Relaxed surfaces of BeP2 (C2/c)

Miller indices refer to the conventional cell with roughly a = 10.0 Å, b = 10.0 Å, c = 7.9 Å, beta = 108.5°. A slab's termination, or an adsorbate's site, needn't be the most stable one. Unless it was free, the lattice is the bulk crystal's, which may come from another functional.

A (11-1) slab with CO added as an adsorbate (16 Be, 1 C, 1 O and 32 P atoms), relaxed in r2SCAN with the first 24 atoms held:
50
Lattice="7.0992 0 0 -1.7701 9.2149 0 0 0 23.1276" pbc="T T F"
P -0.929 5.697 5.403
P 2.699 5.666 5.403
P 4.423 8.748 5.422
Be 0.89 8.666 6.009
Be 0.871 2.629 6.09
Be 4.446 2.64 6.093
P 0.893 6.614 6.232
P 0.844 0.519 6.318
P 4.467 0.535 6.345
P 2.65 3.686 6.324
P 6.218 3.717 6.304
Be 4.427 6.736 6.255
Be 0.893 6.632 8.39
P 4.429 6.661 8.404
P 0.867 0.494 8.541
P 4.456 0.531 8.574
P 2.693 3.558 8.565
P 6.185 3.571 8.553
Be 2.635 1.475 9.21
Be 6.238 1.499 9.239
P 0.891 4.648 9.23
Be 4.436 4.692 9.244
P -0.862 7.623 9.223
P 2.636 7.649 9.244
P 2.691 1.567 11.377
P 6.192 1.593 11.397
Be 0.893 4.524 11.384
P 4.437 4.57 11.397
Be -0.909 7.722 11.401
Be 2.694 7.743 11.42
P -0.857 5.645 12.078
P 2.636 5.657 12.069
P 0.879 8.691 12.066
P 4.456 8.728 12.096
P 0.899 2.552 12.218
Be 4.435 2.581 12.214
P 4.434 2.58 14.338
P -0.894 5.491 14.326
P 2.679 5.519 14.313
P 0.871 8.677 14.283
P 4.469 8.696 14.306
Be 0.9 2.469 14.364
Be 0.88 6.567 14.533
Be 4.455 6.584 14.533
Be 4.432 0.517 14.932
P 0.902 0.451 15.195
P 2.639 3.526 15.206
P 6.244 3.497 15.203
C 4.42 0.669 16.66
O 4.421 0.905 17.765

A (11-1) slab with CO added as an adsorbate (16 Be, 1 C, 1 O and 32 P atoms), relaxed in r2SCAN with the first 24 atoms held:
50
Lattice="7.0992 0 0 -1.7701 9.2149 0 0 0 23.1276" pbc="T T F"
P -0.929 5.697 5.403
P 2.699 5.666 5.403
P 4.423 8.748 5.422
Be 0.89 8.666 6.009
Be 0.871 2.629 6.09
Be 4.446 2.64 6.093
P 0.893 6.614 6.232
P 0.844 0.519 6.318
P 4.467 0.535 6.345
P 2.65 3.686 6.324
P 6.218 3.717 6.304
Be 4.427 6.736 6.255
Be 0.893 6.632 8.39
P 4.429 6.661 8.404
P 0.867 0.494 8.541
P 4.456 0.531 8.574
P 2.693 3.558 8.565
P 6.185 3.571 8.553
Be 2.635 1.475 9.21
Be 6.238 1.499 9.239
P 0.891 4.648 9.23
Be 4.436 4.692 9.244
P -0.862 7.623 9.223
P 2.636 7.649 9.244
P 2.693 1.57 11.385
P 6.193 1.58 11.415
Be 0.894 4.523 11.378
P 4.44 4.566 11.388
Be -0.909 7.717 11.391
Be 2.697 7.742 11.421
P 2.64 5.656 12.05
P -0.855 5.643 12.054
P 0.873 8.689 12.058
P 4.464 8.709 12.112
P 0.899 2.558 12.221
Be 4.439 2.586 12.233
P -0.902 5.544 14.274
P 2.689 5.572 14.267
P 0.863 8.708 14.288
P 4.481 8.708 14.335
Be 0.903 2.507 14.375
P 4.434 2.633 14.393
Be 0.881 6.599 14.505
Be 4.443 0.58 14.617
Be 4.455 6.611 14.82
P 0.904 0.498 15.208
P 2.629 3.598 15.206
P 6.256 3.571 15.199
O 4.456 6.343 16.624
C 4.465 5.507 17.409

A (11-1) slab (16 Be and 32 P atoms), relaxed in HSE06+D4 with the first 24 atoms held:
48
Lattice="7.0992 0 0 -1.7701 9.2149 0 0 0 23.1276" pbc="T T F"
P -0.929 5.697 5.403
P 2.699 5.666 5.403
P 4.423 8.748 5.422
Be 0.89 8.666 6.009
Be 0.871 2.629 6.09
Be 4.446 2.64 6.093
P 0.893 6.614 6.232
P 0.844 0.519 6.318
P 4.467 0.535 6.345
P 2.65 3.686 6.324
P 6.218 3.717 6.304
Be 4.427 6.736 6.255
Be 0.893 6.632 8.39
P 4.429 6.661 8.404
P 0.867 0.494 8.541
P 4.456 0.531 8.574
P 2.693 3.558 8.565
P 6.185 3.571 8.553
Be 2.635 1.475 9.21
Be 6.238 1.499 9.239
P 0.891 4.648 9.23
Be 4.436 4.692 9.244
P -0.862 7.623 9.223
P 2.636 7.649 9.244
P 2.688 1.569 11.35
P 6.196 1.598 11.371
Be 0.894 4.529 11.355
P 4.438 4.569 11.363
Be -0.911 7.716 11.357
Be 2.697 7.747 11.387
P -0.861 5.645 12.021
P 2.642 5.661 12.007
P 0.871 8.686 11.997
P 4.465 8.728 12.032
P 0.901 2.557 12.174
Be 4.436 2.581 12.17
P -0.892 5.505 14.246
P 2.684 5.535 14.226
P 0.861 8.687 14.204
P 4.49 8.707 14.233
Be 0.903 2.484 14.297
P 4.437 2.602 14.298
Be 0.884 6.579 14.442
Be 4.44 0.551 14.539
Be 4.458 6.598 14.455
P 0.908 0.477 15.122
P 2.638 3.547 15.12
P 6.252 3.516 15.121

A (11-1) slab with CO added as an adsorbate (16 Be, 1 C, 1 O and 32 P atoms), relaxed in HSE06+D4 with the first 24 atoms held:
50
Lattice="7.0992 0 0 -1.7701 9.2149 0 0 0 23.1276" pbc="T T F"
P -0.929 5.697 5.403
P 2.699 5.666 5.403
P 4.423 8.748 5.422
Be 0.89 8.666 6.009
Be 0.871 2.629 6.09
Be 4.446 2.64 6.093
P 0.893 6.614 6.232
P 0.844 0.519 6.318
P 4.467 0.535 6.345
P 2.65 3.686 6.324
P 6.218 3.717 6.304
Be 4.427 6.736 6.255
Be 0.893 6.632 8.39
P 4.429 6.661 8.404
P 0.867 0.494 8.541
P 4.456 0.531 8.574
P 2.693 3.558 8.565
P 6.185 3.571 8.553
Be 2.635 1.475 9.21
Be 6.238 1.499 9.239
P 0.891 4.648 9.23
Be 4.436 4.692 9.244
P -0.862 7.623 9.223
P 2.636 7.649 9.244
P 2.685 1.567 11.344
P 6.197 1.596 11.365
Be 0.894 4.529 11.357
P 4.438 4.572 11.361
Be -0.911 7.723 11.369
Be 2.696 7.75 11.391
P -0.861 5.645 12.021
P 2.642 5.661 12.011
P 0.875 8.691 12.012
P 4.46 8.732 12.043
Be 4.434 2.579 12.143
P 0.9 2.554 12.171
P 4.435 2.578 14.238
P -0.896 5.488 14.245
P 2.682 5.519 14.231
P 0.869 8.677 14.21
P 4.473 8.698 14.234
Be 0.9 2.475 14.293
Be 0.88 6.564 14.443
Be 4.456 6.586 14.449
Be 4.435 0.519 14.825
P 0.904 0.459 15.106
P 2.65 3.52 15.106
P 6.235 3.49 15.107
C 4.403 0.67 16.561
O 4.377 0.888 17.661

A (111) slab (24 Be and 48 P atoms), relaxed in r2SCAN:
72
Lattice="7.1034 0 0 -1.7645 11.6307 0 0 0 27.2611" pbc="T T F"
P 2.649 9.016 7.08
P 0.947 7.748 7.741
P 4.375 7.768 7.705
Be -0.888 8.877 7.702
P 2.657 2.286 7.909
P 6.221 2.317 7.909
Be 0.917 5.543 7.872
Be 4.412 5.57 7.858
P 2.683 4.469 8.308
P 6.199 4.523 8.32
Be 2.671 10.732 8.789
P -0.874 10.776 8.829
P 4.442 1.424 8.932
Be 0.89 1.484 8.952
P 0.895 8.003 9.94
P 4.455 8.027 9.9
P 0.923 10.194 10.02
P 4.423 10.208 10.001
P 2.641 5.065 10.475
P 6.249 5.058 10.489
Be -0.901 7.204 10.738
Be 2.699 7.225 10.751
Be 4.439 2.003 11.035
P 0.898 1.981 11.095
Be 0.897 4.107 11.382
P 4.441 4.138 11.35
P 2.699 1.18 12.112
P 6.186 1.198 12.09
Be 0.869 10.652 12.138
Be 4.476 10.671 12.113
P -0.851 7.675 12.845
P 2.643 7.689 12.845
P -0.898 9.869 13.048
P 2.692 9.891 13.013
P 0.896 4.745 13.432
Be 4.441 4.758 13.406
P 4.443 6.886 13.829
Be 0.898 6.872 13.855
P 2.647 1.74 14.248
P 6.237 1.762 14.213
P 2.696 3.941 14.416
P 6.19 3.955 14.416
Be 0.863 0.959 15.148
Be 4.47 0.979 15.123
P 2.64 10.45 15.149
P -0.847 10.432 15.172
P 0.898 7.492 15.911
Be 4.442 7.524 15.879
Be 0.9 9.628 16.226
P 4.441 9.65 16.166
Be 2.64 4.405 16.51
Be 6.24 4.426 16.523
P -0.91 6.572 16.772
P 2.698 6.566 16.786
P 4.416 1.437 17.241
P 0.916 1.422 17.26
P 4.444 3.627 17.322
P 0.884 3.604 17.361
Be 4.449 10.147 18.309
P 0.897 10.206 18.329
P 6.213 0.855 18.433
Be 2.668 0.899 18.472
P -0.86 7.108 18.942
P 2.656 7.162 18.953
Be 0.927 6.061 19.403
Be 4.422 6.088 19.389
P -0.883 9.314 19.352
P 2.682 9.345 19.352
P 4.392 3.882 19.52
Be 6.227 2.753 19.559
P 0.964 3.862 19.556
P 2.69 2.614 20.182

A (131) slab (32 Be and 64 P atoms), relaxed in r2SCAN:
96
Lattice="9.3894 0 0 2.6557 14.3826 0 0 0 24.6009" pbc="T T F"
P 2.951 0.292 6.843
P 0.801 0.819 6.91
P 6.741 7.999 6.978
P 2.489 13.138 7.232
P 8.794 7.695 7.277
P 7.552 4.487 7.579
Be 6.189 6.043 7.568
P 6.424 1.201 7.733
P 2.984 8.382 7.723
Be 4.34 1.464 7.949
Be 4.058 11.918 7.901
P 9.131 5.77 8.074
Be 10.347 8.841 8.109
P 5.73 13.127 8.369
Be 7.677 2.665 8.697
Be 1.656 5.185 8.653
P 4.261 9.927 8.676
Be 6.246 9.085 8.831
Be 7.684 12.477 8.781
P 9.642 1.81 8.865
P 9.101 13.919 9.116
P 2.964 6.729 9.194
P 4.967 5.823 9.297
P 11.157 13.135 9.317
P 1.669 3.324 9.611
P 7.658 10.545 9.616
P 3.725 2.543 9.68
P 9.721 9.824 9.846
P 6.307 7.39 10.135
Be 0.358 0.23 10.226
Be 8.277 6.551 10.308
P 4.984 13.768 10.348
Be 4.965 4.055 10.599
Be 11.057 11.323 10.567
P 6.987 3.245 10.667
P 3.676 10.53 10.729
Be 5.787 0.031 11.094
P 3.759 0.856 11.128
P 9.712 7.996 11.106
Be 2.379 7.279 11.191
P 8.391 4.753 11.482
Be 5.077 11.983 11.529
Be 0.967 3.922 11.638
P 7.034 11.14 11.66
P 3.68 8.74 12.026
P 7.01 1.521 12.061
P 9.042 0.692 12.189
P 5.717 7.919 12.209
P 2.315 5.471 12.392
P 8.38 12.698 12.412
P 10.412 11.869 12.54
P 4.352 4.65 12.575
P 0.998 2.25 12.941
Be 7.065 9.468 12.963
Be 2.955 1.407 13.071
P 9.03 8.637 13.119
Be 5.653 6.11 13.41
P 7.709 5.394 13.495
P 4.273 12.534 13.473
Be 11.635 13.359 13.507
P 4.356 2.86 13.872
P 10.435 10.145 13.934
Be 6.364 2.067 14.034
Be 3.067 9.335 14.002
Be 9.144 6.839 14.293
P 5.704 14.005 14.253
Be 7.674 13.159 14.375
P 1.725 6 14.466
P 7.7 3.566 14.755
P 4.307 10.846 14.921
P 9.763 2.845 14.985
P 6.363 10.066 14.99
P 6.265 0.255 15.284
P 3.066 7.567 15.304
P 5.068 6.661 15.407
P 10.976 13.853 15.485
P 7.78 11.58 15.736
Be 0.348 0.913 15.82
Be 1.786 4.305 15.77
P 3.771 3.463 15.925
Be 6.377 8.205 15.947
Be 9.744 10.725 15.903
P 2.302 0.263 16.232
Be 7.075 4.549 16.492
P 8.291 7.62 16.527
Be 3.974 1.472 16.7
Be 3.693 11.926 16.652
P 5.048 5.008 16.878
P 10.997 12.188 16.868
Be 1.843 7.347 17.033
P 9.87 8.903 17.022
P 8.627 5.695 17.324
P 5.543 0.252 17.369
P 1.291 5.391 17.622
P 7.231 12.571 17.691
P 5.081 13.098 17.758

A (130) slab (32 Be and 64 P atoms), relaxed in r2SCAN:
96
Lattice="7.9256 0 0 -3.1728 15.153 0 0 0 26.35" pbc="T T F"
P 1.344 10.952 7.273
P -0.251 7.722 7.402
Be -0.483 9.861 7.461
P 4.777 0.82 7.719
P 2.523 4.405 7.719
Be -1.643 14.475 7.7
Be 0.628 3.454 7.829
P 4.973 12.78 7.771
P 0.579 1.3 7.973
P 6.088 6.499 8.229
Be 2.488 9.532 8.272
P -2.034 10.877 8.445
P 0.346 14.31 8.387
P 3.584 2.73 8.684
Be 6.729 0.51 8.94
P 6.848 4.524 8.906
P 1.376 7.811 8.853
P 1.122 12.284 9.004
P 4.367 9.551 9.332
Be 2.081 5.84 9.454
P 4.23 13.685 9.606
P 1.923 1.702 9.687
Be 5.195 3.409 9.944
Be 5.217 7.567 9.929
Be -0.459 11.078 9.914
Be -0.41 15.022 10.272
P 0.465 4.875 10.462
P 0.482 9.064 10.523
Be 2.748 12.494 10.476
P 5.964 1.511 10.66
P 3.641 6.374 10.865
P 3.546 10.599 11.107
P -2.047 13.966 11.122
Be 1.105 2.99 11.19
P -1.147 7.878 11.4
P 4.362 0.313 11.621
P 4.404 4.462 11.615
P -1.218 12.019 11.707
Be 2.07 9.344 12.01
P 7.553 1.757 12.157
P -0.4 5.953 12.168
P 1.941 13.508 12.254
P 2.779 3.257 12.523
P 2.799 7.443 12.611
P 5.117 10.838 12.657
Be -2.861 15.01 12.83
Be 5.911 4.78 13.061
Be 6.015 8.912 13.149
Be 0.322 12.402 13.201
Be 3.599 1.381 13.289
Be 1.273 6.304 13.52
P 1.22 10.476 13.693
P 3.538 13.872 13.739
P 6.731 2.905 13.827
P 4.396 7.807 14.096
P 1.984 0.209 14.182
P 1.957 4.405 14.193
Be 4.267 11.971 14.34
P -0.37 9.295 14.643
P 5.105 1.7 14.735
P 5.148 5.849 14.729
P -0.442 13.436 14.95
Be 0.479 3.171 15.16
P 0.459 7.348 15.228
P 2.791 10.716 15.243
P 2.696 14.94 15.485
P 3.546 4.65 15.69
P -2.07 12.251 15.827
P 1.12 1.286 15.888
Be 3.589 8.821 15.874
Be -1.179 6.292 16.078
Be 4.315 2.753 16.406
Be -1.13 10.236 16.436
Be 1.12 13.747 16.421
P -0.339 4.459 16.663
P 2.107 7.629 16.744
Be 7.429 0.322 16.896
P 1.97 11.763 17.018
P 5.215 9.03 17.346
P 2.662 1.638 17.444
Be 2.781 5.652 17.41
P 4.961 13.504 17.497
P 5.926 3.431 17.666
P 0.445 10.437 17.905
P 5.991 7.004 17.963
Be 3.849 11.783 18.078
P 0.249 14.815 18.121
P 1.006 4.861 18.377
Be 0.956 2.708 18.521
P 6.987 1.756 18.631
P 4.733 5.341 18.631
Be 0.054 6.84 18.65
P 1.364 8.534 18.579
Be -1.106 11.454 18.889
P -1.338 13.592 18.948
P 4.993 10.362 19.077

A (51-1) slab (48 Be and 96 P atoms), relaxed in r2SCAN:
144
Lattice="12.7976 0 0 -4.891 15.0855 0 0 0 25.5226" pbc="T T F"
P 4.932 2.984 6.875
P 2.389 10.581 6.908
P 0.241 2.311 7.217
P -2.134 9.833 7.244
P 2.815 14.013 7.189
P 4.608 10.176 7.265
P 7.147 2.555 7.43
P -1.847 12.076 7.703
Be 4.41 6.513 7.775
Be 0.281 4.315 7.869
P 8.55 9.53 7.972
Be 3.804 1.669 8.106
Be 4.702 13.627 8.07
Be 1.351 9.285 8.186
P 1.932 12.297 8.248
P 4.229 4.565 8.266
Be 9.05 5.791 8.318
Be 11.335 1.958 8.39
P -1.559 5.472 8.397
Be 7.2 0.594 8.494
P 1.73 1.51 8.638
P 4.6 8.364 8.565
P -3.504 12.773 8.713
P 7.636 4.23 8.807
P -0.698 9.018 8.761
P 5.055 11.708 8.844
P 2.117 4.803 9.054
P 8.268 7.673 9.118
Be -0.096 12.396 9.059
P 10.512 0.145 9.153
P 5.243 0.782 9.39
Be 8.521 10.977 9.501
P 10.913 3.618 9.557
P 2.645 8.344 9.58
Be -3.625 14.751 9.702
Be 5.751 4.359 9.844
Be -1.238 7.132 9.8
Be 3.226 11.904 9.883
Be 6.224 7.909 10.026
P 8.565 0.452 10.163
P 1.728 3.018 10.281
P -0.647 10.626 10.26
P 6.619 11.371 10.381
P 8.964 3.818 10.548
Be 2.259 6.438 10.529
P -0.22 14.049 10.471
P 7.189 14.805 10.679
P 5.217 2.5 10.811
P 9.68 7.37 10.795
P 2.711 10.101 10.921
Be -0.348 3.279 11.044
P 5.711 6.068 11.12
P -2.705 10.821 11.062
P 3.174 13.631 11.174
P 0.263 6.725 11.325
P 6.159 9.509 11.445
P -2.238 14.241 11.353
Be 8.608 1.962 11.595
Be 3.304 2.65 11.721
Be 9.068 5.593 11.835
Be 0.771 10.167 11.836
Be 6.599 13.06 11.769
P 12.105 1.424 12.129
P 3.727 6.216 12.061
Be 1.21 13.826 12.062
P 9.622 9.014 12.247
P 6.647 2.212 12.45
P -0.26 4.905 12.455
P 4.206 9.689 12.464
Be -2.64 12.415 12.493
P 4.706 13.288 12.701
P 2.717 0.863 12.759
P 7.134 5.692 12.763
P 0.254 8.352 12.821
Be 7.6 9.225 13.03
P 10.112 1.65 13.067
P 3.205 4.343 13.073
P 0.755 11.951 13.059
P 8.136 12.626 13.276
P 10.544 5.13 13.394
P 6.125 0.338 13.462
Be 3.751 7.814 13.46
Be 0.783 0.962 13.687
Be 4.189 11.473 13.687
Be 6.547 3.904 13.802
Be -1.639 8.579 13.753
Be 1.243 4.592 13.928
P -1.198 12.131 14.078
P 7.198 7.399 14.169
P 4.697 14.915 14.197
P 1.786 8.009 14.349
P 4.141 0.487 14.402
Be 10.199 3.275 14.479
P 7.666 10.819 14.461
P 2.249 11.538 14.602
P 4.635 4.055 14.712
P 8.078 14.27 14.727
P 10.569 6.835 14.843
Be 7.592 0.117 14.994
P 0.888 2.737 14.975
P 5.18 7.591 15.051
P -1.659 10.269 15.142
P 8.124 3.537 15.242
P 5.607 11.014 15.263
P 1.286 6.102 15.36
Be -1.264 13.731 15.496
Be 1.735 9.736 15.64
Be 4.1 2.196 15.678
Be 6.199 14.508 15.722
Be 8.585 6.889 15.821
P 2.315 13.296 15.943
P 11.736 2.936 15.965
Be 9.237 10.663 16.022
P 4.608 5.772 16.133
P -0.661 6.409 16.37
P -3.308 13.967 16.404
P 7.734 1.751 16.469
Be 5.057 9.244 16.464
P 2.216 2.325 16.716
P -0.095 9.931 16.678
P 8.464 8.866 16.809
P 5.659 12.622 16.762
P 8.122 5.044 16.885
Be 2.651 5.96 17.029
P 0.36 13.275 16.958
P 11.41 1.082 17.125
Be -1.484 4.596 17.133
Be 0.801 0.763 17.205
P 5.622 1.99 17.256
P 3.029 9.343 17.275
Be 3.609 12.355 17.337
Be 6.048 4.885 17.417
Be 0.259 8.013 17.453
P -3.59 12.11 17.551
Be 5.441 0.041 17.748
Be 9.571 2.239 17.654
P 6.807 9.564 17.82
P 2.704 3.999 18.092
P 9.611 4.244 18.305
P 2.145 7.626 18.334
P 0.352 11.464 18.258
P 7.094 11.807 18.279
P 4.919 3.571 18.648
P 2.571 11.059 18.614
